Relaxed surfaces of BaMg2Sb2 (P-3m1)

Miller indices refer to the conventional cell with roughly a = 4.8 Å, c = 8.1 Å. A slab's termination, or an adsorbate's site, needn't be the most stable one. Unless it was free, the lattice is the bulk crystal's, which may come from another functional.

A (10-11) slab (2 Ba, 4 Mg and 4 Sb atoms), relaxed in r2SCAN+rVV10:
10
Lattice="4.774 0 0 2.387 9.1313 0 0 0 21.6265" pbc="T T F"
Mg 2.387 2.136 8.388
Sb 4.774 0.726 8.613
Ba 4.774 7.263 8.901
Sb 2.387 4.742 9.306
Mg 4.774 3.35 10.171
Mg 4.774 0.166 11.456
Sb 4.774 7.905 12.32
Ba 2.387 5.383 12.726
Sb 4.774 2.789 13.013
Mg 2.387 1.379 13.238

A (10-11) slab with O added as an adsorbate (4 Ba, 8 Mg, 1 O and 8 Sb atoms), relaxed in r2SCAN+rVV10 with the first 10 atoms held:
21
Lattice="2.387 9.1313 0 -9.548 0 0 0 0 21.6265" pbc="T T F"
Mg -7.161 2.136 7.138
Mg -2.387 2.136 7.138
Sb -4.774 0.726 7.363
Sb 0 0.726 7.363
Ba -4.774 7.263 7.651
Ba 0 7.263 7.651
Sb -7.161 4.742 8.056
Sb -2.387 4.742 8.056
Mg -4.774 3.35 8.921
Mg 0 3.35 8.921
Mg -4.815 0.202 10.217
Mg 0.036 0.187 10.208
Sb -4.754 7.815 11.059
Sb -0.059 8.036 11.133
Ba -7.268 5.528 11.471
Ba -2.431 5.185 11.625
Sb 0.243 2.752 11.719
Sb -5.053 2.855 11.738
Mg -2.143 1.435 12.208
Mg -7.174 1.127 12.251
O -3.21 2.951 12.56

A (10-11) slab with O added as an adsorbate (4 Ba, 8 Mg, 1 O and 8 Sb atoms), relaxed in r2SCAN+rVV10 with the first 10 atoms held:
21
Lattice="2.387 9.1313 0 -9.548 0 0 0 0 21.6265" pbc="T T F"
Mg -7.161 2.136 7.138
Mg -2.387 2.136 7.138
Sb -4.774 0.726 7.363
Sb 0 0.726 7.363
Ba -4.774 7.263 7.651
Ba 0 7.263 7.651
Sb -7.161 4.742 8.056
Sb -2.387 4.742 8.056
Mg -4.774 3.35 8.921
Mg 0 3.35 8.921
Mg -0.074 0.117 10.208
Mg -4.657 0.346 10.248
Sb -5.044 7.573 11.048
Sb -0.05 7.938 11.083
O -6.179 0.001 11.35
Ba -7.269 5.32 11.495
Ba -2.34 5.406 11.477
Sb 0.052 2.685 11.761
Sb -4.645 2.996 11.81
Mg -6.984 1.561 12.016
Mg -2.38 1.39 12.1

A (10-11) slab with O added as an adsorbate (4 Ba, 8 Mg, 1 O and 8 Sb atoms), relaxed in r2SCAN+rVV10 with the first 10 atoms held:
21
Lattice="2.387 9.1313 0 -9.548 0 0 0 0 21.6265" pbc="T T F"
Mg -7.161 2.136 7.138
Mg -2.387 2.136 7.138
Sb -4.774 0.726 7.363
Sb 0 0.726 7.363
Ba -4.774 7.263 7.651
Ba 0 7.263 7.651
Sb -7.161 4.742 8.056
Sb -2.387 4.742 8.056
Mg -4.774 3.35 8.921
Mg 0 3.35 8.921
Mg -4.621 0.219 10.217
Mg -0.148 0.251 10.221
Sb -4.778 8.115 10.915
Sb 0.011 7.883 11.122
Ba -7 5.458 11.56
Ba -2.55 5.456 11.57
Sb -4.755 2.717 11.751
Sb -0.036 2.826 11.779
Mg -2.372 1.353 12.121
Mg -7.193 1.515 12.115
O -4.784 6.459 12.056

A (10-11) slab with O added as an adsorbate (4 Ba, 8 Mg, 1 O and 8 Sb atoms), relaxed in r2SCAN+rVV10 with the first 10 atoms held:
21
Lattice="2.387 9.1313 0 -9.548 0 0 0 0 21.6265" pbc="T T F"
Mg -7.161 2.136 7.138
Mg -2.387 2.136 7.138
Sb -4.774 0.726 7.363
Sb 0 0.726 7.363
Ba -4.774 7.263 7.651
Ba 0 7.263 7.651
Sb -7.161 4.742 8.056
Sb -2.387 4.742 8.056
Mg -4.774 3.35 8.921
Mg 0 3.35 8.921
Mg -4.763 0.175 10.181
Mg -0.026 0.167 10.182
Sb -4.777 7.829 10.968
Sb -0.011 7.869 11.065
Ba -7.197 5.32 11.497
Ba -2.363 5.303 11.512
Sb -4.8 2.713 11.755
Sb 0.02 2.694 11.758
Mg -2.397 1.325 12.047
Mg -7.156 1.316 12.432
O -4.759 8.601 12.804

A (10-11) slab with O added as an adsorbate (4 Ba, 8 Mg, 1 O and 8 Sb atoms), relaxed in r2SCAN+rVV10 with the first 10 atoms held:
21
Lattice="2.387 9.1313 0 -9.548 0 0 0 0 21.6265" pbc="T T F"
Mg -7.161 2.136 7.138
Mg -2.387 2.136 7.138
Sb -4.774 0.726 7.363
Sb 0 0.726 7.363
Ba -4.774 7.263 7.651
Ba 0 7.263 7.651
Sb -7.161 4.742 8.056
Sb -2.387 4.742 8.056
Mg -4.774 3.35 8.921
Mg 0 3.35 8.921
O 1.105 7.654 10.049
Mg -0.045 0.053 10.127
Mg -4.966 0.254 10.175
Sb -4.819 7.912 11.112
Ba -7.413 5.596 11.345
Sb -0.422 7.935 11.42
Ba -2.595 5.269 11.475
Sb -0.131 2.748 11.722
Sb -4.973 2.829 11.773
Mg -7.315 1.367 12.04
Mg -2.556 1.491 12.081

A (10-11) slab (4 Ba, 8 Mg and 8 Sb atoms), relaxed in r2SCAN+rVV10 with the first 10 atoms held:
20
Lattice="2.387 9.1313 0 -9.548 0 0 0 0 21.6265" pbc="T T F"
Mg -7.161 2.136 7.138
Mg -2.387 2.136 7.138
Sb -4.774 0.726 7.363
Sb 0 0.726 7.363
Ba -4.774 7.263 7.651
Ba 0 7.263 7.651
Sb -7.161 4.742 8.056
Sb -2.387 4.742 8.056
Mg -4.774 3.35 8.921
Mg 0 3.35 8.921
Mg -4.778 0.166 10.206
Mg -0.005 0.165 10.209
Sb -4.778 7.908 11.072
Sb -0.005 7.909 11.072
Ba -7.166 5.383 11.472
Ba -2.387 5.383 11.475
Sb -4.775 2.79 11.764
Sb -0.003 2.788 11.767
Mg -7.163 1.383 11.996
Mg -2.392 1.379 12.002

A (10-11) slab with S added as an adsorbate (4 Ba, 8 Mg, 1 S and 8 Sb atoms), relaxed in r2SCAN+rVV10 with the first 10 atoms held:
21
Lattice="2.387 9.1313 0 -9.548 0 0 0 0 21.6265" pbc="T T F"
Mg -7.161 2.136 7.138
Mg -2.387 2.136 7.138
Sb -4.774 0.726 7.363
Sb 0 0.726 7.363
Ba -4.774 7.263 7.651
Ba 0 7.263 7.651
Sb -7.161 4.742 8.056
Sb -2.387 4.742 8.056
Mg -4.774 3.35 8.921
Mg 0 3.35 8.921
Mg -4.633 0.272 10.215
Mg -0.14 0.284 10.217
Sb -4.779 8.084 10.849
Sb 0.005 7.926 11.107
Ba -7.085 5.456 11.595
Ba -2.46 5.456 11.596
Sb -4.745 2.775 11.759
Sb -0.032 2.835 11.786
Mg -7.173 1.517 12.001
Mg -2.378 1.372 12.151
S -4.777 6.936 12.999

A (10-11) slab with S added as an adsorbate (4 Ba, 8 Mg, 1 S and 8 Sb atoms), relaxed in r2SCAN+rVV10 with the first 10 atoms held:
21
Lattice="2.387 9.1313 0 -9.548 0 0 0 0 21.6265" pbc="T T F"
Mg -7.161 2.136 7.138
Mg -2.387 2.136 7.138
Sb -4.774 0.726 7.363
Sb 0 0.726 7.363
Ba -4.774 7.263 7.651
Ba 0 7.263 7.651
Sb -7.161 4.742 8.056
Sb -2.387 4.742 8.056
Mg -4.774 3.35 8.921
Mg 0 3.35 8.921
Mg -4.693 0.275 10.192
Mg -0.092 0.285 10.2
Sb -4.781 7.962 10.742
Sb -0.008 7.933 11.095
Ba -7.119 5.448 11.581
Ba -2.454 5.456 11.609
Sb -4.828 2.731 11.801
Sb 0.053 2.754 11.804
Mg -2.383 1.408 12.116
Mg -7.166 1.186 12.432
S -4.73 7.891 13.18

A (10-11) slab with S added as an adsorbate (4 Ba, 8 Mg, 1 S and 8 Sb atoms), relaxed in r2SCAN+rVV10 with the first 10 atoms held:
21
Lattice="2.387 9.1313 0 -9.548 0 0 0 0 21.6265" pbc="T T F"
Mg -7.161 2.136 7.138
Mg -2.387 2.136 7.138
Sb -4.774 0.726 7.363
Sb 0 0.726 7.363
Ba -4.774 7.263 7.651
Ba 0 7.263 7.651
Sb -7.161 4.742 8.056
Sb -2.387 4.742 8.056
Mg -4.774 3.35 8.921
Mg 0 3.35 8.921
Mg -4.736 0.092 10.237
Mg -9.465 0.161 10.192
Sb 0.107 7.83 11.053
Sb -4.721 7.905 11.131
Ba -2.268 5.428 11.522
Ba -7.052 5.236 11.616
Sb -4.458 2.708 11.667
Sb 0.005 2.749 11.697
Mg -2.183 1.194 12.148
Mg -7.249 1.292 12.325
S -6.009 2.926 13.559

A (10-11) slab with S added as an adsorbate (4 Ba, 8 Mg, 1 S and 8 Sb atoms), relaxed in r2SCAN+rVV10 with the first 10 atoms held:
21
Lattice="2.387 9.1313 0 -9.548 0 0 0 0 21.6265" pbc="T T F"
Mg -7.161 2.136 7.138
Mg -2.387 2.136 7.138
Sb -4.774 0.726 7.363
Sb 0 0.726 7.363
Ba -4.774 7.263 7.651
Ba 0 7.263 7.651
Sb -7.161 4.742 8.056
Sb -2.387 4.742 8.056
Mg -4.774 3.35 8.921
Mg 0 3.35 8.921
Mg -2.363 9.007 10.119
Mg 0.004 0.16 10.178
Sb -4.777 7.893 11.007
Sb 0.029 7.836 11.07
Ba -7.081 5.332 11.617
Ba -2.444 5.317 11.626
Sb -4.769 2.589 11.745
Sb -0.003 2.742 11.772
Mg -7.229 1.277 12.057
Mg -2.315 1.255 12.073
S -4.752 4.405 13.384

A (10-11) slab with S added as an adsorbate (4 Ba, 8 Mg, 1 S and 8 Sb atoms), relaxed in r2SCAN+rVV10 with the first 10 atoms held:
21
Lattice="2.387 9.1313 0 -9.548 0 0 0 0 21.6265" pbc="T T F"
Mg -7.161 2.136 7.138
Mg -2.387 2.136 7.138
Sb -4.774 0.726 7.363
Sb 0 0.726 7.363
Ba -4.774 7.263 7.651
Ba 0 7.263 7.651
Sb -7.161 4.742 8.056
Sb -2.387 4.742 8.056
Mg -4.774 3.35 8.921
Mg 0 3.35 8.921
Mg -4.812 0.243 10.199
Mg 0.007 0.28 10.252
Sb -4.787 7.967 11.042
Sb -0.017 8.042 11.009
Ba -7.285 5.54 11.506
Ba -2.301 5.52 11.524
Sb -4.824 3.109 11.744
Sb -0.01 2.759 11.868
Mg -7.068 1.314 12.344
Mg -2.512 1.356 12.338
S -4.771 1.353 13.516
